Relaxed surfaces of Ca5Al2Si3O14 (P1)

Miller indices refer to the conventional cell with roughly a = 8.0 Å, b = 8.0 Å, c = 5.0 Å, alpha = 90.0°, beta = 90.0°, gamma = 90.0°. A slab's termination, or an adsorbate's site, needn't be the most stable one. Unless it was free, the lattice is the bulk crystal's, which may come from another functional.

A (001) slab (8 Al, 20 Ca, 56 O and 12 Si atoms), relaxed in r2SCAN with the first 38 atoms held:
96
Lattice="8.0356 0 0 -0.3225 15.6162 0 0 0 25.4075" pbc="T T F"
O 0.867 2.362 10.915
O 3.089 5.557 10.872
O 0.706 10.17 10.915
O 2.928 13.365 10.872
O 3.36 0.308 11.027
O 3.952 2.847 11.025
O 3.199 8.116 11.027
O 3.791 10.655 11.025
O 0.886 7.027 11.202
O 0.724 14.835 11.202
O 5.775 1.024 11.322
O 5.614 8.832 11.322
O 6.216 5.174 11.568
O 6.054 12.982 11.568
Ca 4.684 6.655 12.504
Ca 4.523 14.463 12.504
Ca 1.967 1.499 12.67
Ca 5.702 3.033 12.737
Ca 1.805 9.308 12.67
Ca 5.54 10.841 12.737
Ca 0.072 5.854 12.912
Ca -0.09 13.662 12.912
O 7.847 1.999 13.582
O 7.685 9.808 13.582
O 4.12 1.616 14.002
O 1.661 3.861 14.048
O 1.636 7.252 13.967
O 3.959 9.424 14.002
O 1.5 11.67 14.048
O 1.475 15.06 13.967
O 4.441 4.77 14.103
O 6.275 6.79 14.078
O 4.28 12.578 14.103
O 6.114 14.598 14.078
O 7.134 4.287 14.414
O 6.973 12.095 14.414
Si 0.273 3.172 14.608
Si 0.111 10.98 14.608
Ca 2.715 1.227 7.896
Ca 2.554 9.035 7.896
Ca 0.639 5.578 8.042
Ca 0.478 13.386 8.042
O 0.629 1.707 8.373
O 0.468 9.515 8.373
O 2.121 7.026 8.81
O 1.96 14.834 8.81
O 4.586 1.34 8.883
O 2.187 3.691 8.877
O 6.99 6.484 8.896
O 4.425 9.148 8.883
O 2.026 11.499 8.877
O 6.829 14.293 8.896
O 4.926 4.567 8.969
O 4.764 12.375 8.969
O 7.681 4.022 9.265
O 7.52 11.831 9.265
Si 0.811 2.929 9.428
Si 0.65 10.737 9.428
Al 6.342 5.108 9.765
Al 6.181 12.916 9.765
Al 3.578 4.173 9.888
Al 3.417 11.981 9.888
Ca 7.526 0.48 9.981
Ca 7.365 8.288 9.981
Si 2.271 6.88 10.414
Si 2.11 14.688 10.414
Si 4.49 1.407 10.454
Si 4.329 9.215 10.454
Al 5.87 5.382 14.928
Al 5.708 13.19 14.928
Al 3.071 4.323 15.056
Al 2.909 12.131 15.056
Ca 7.318 0.55 15.28
Ca 7.157 8.358 15.28
Si 4.014 1.594 15.593
Si 1.777 7.059 15.567
Si 3.852 9.402 15.593
Si 1.616 14.867 15.567
O 2.72 5.767 16.01
O 2.559 13.575 16.01
O 0.133 2.662 16.131
O -0.029 10.47 16.131
O 2.947 0.475 16.163
O 3.686 3.081 16.176
O 2.785 8.283 16.163
O 3.525 10.889 16.176
O 5.373 1.141 16.445
O 0.44 7.062 16.402
O 5.212 8.949 16.445
O 0.279 14.87 16.402
O 5.675 5.347 16.659
O 5.514 13.155 16.659
Ca 6.202 3.258 16.959
Ca 6.041 11.066 16.959
Ca 4.318 6.896 17.176
Ca 4.156 14.704 17.176
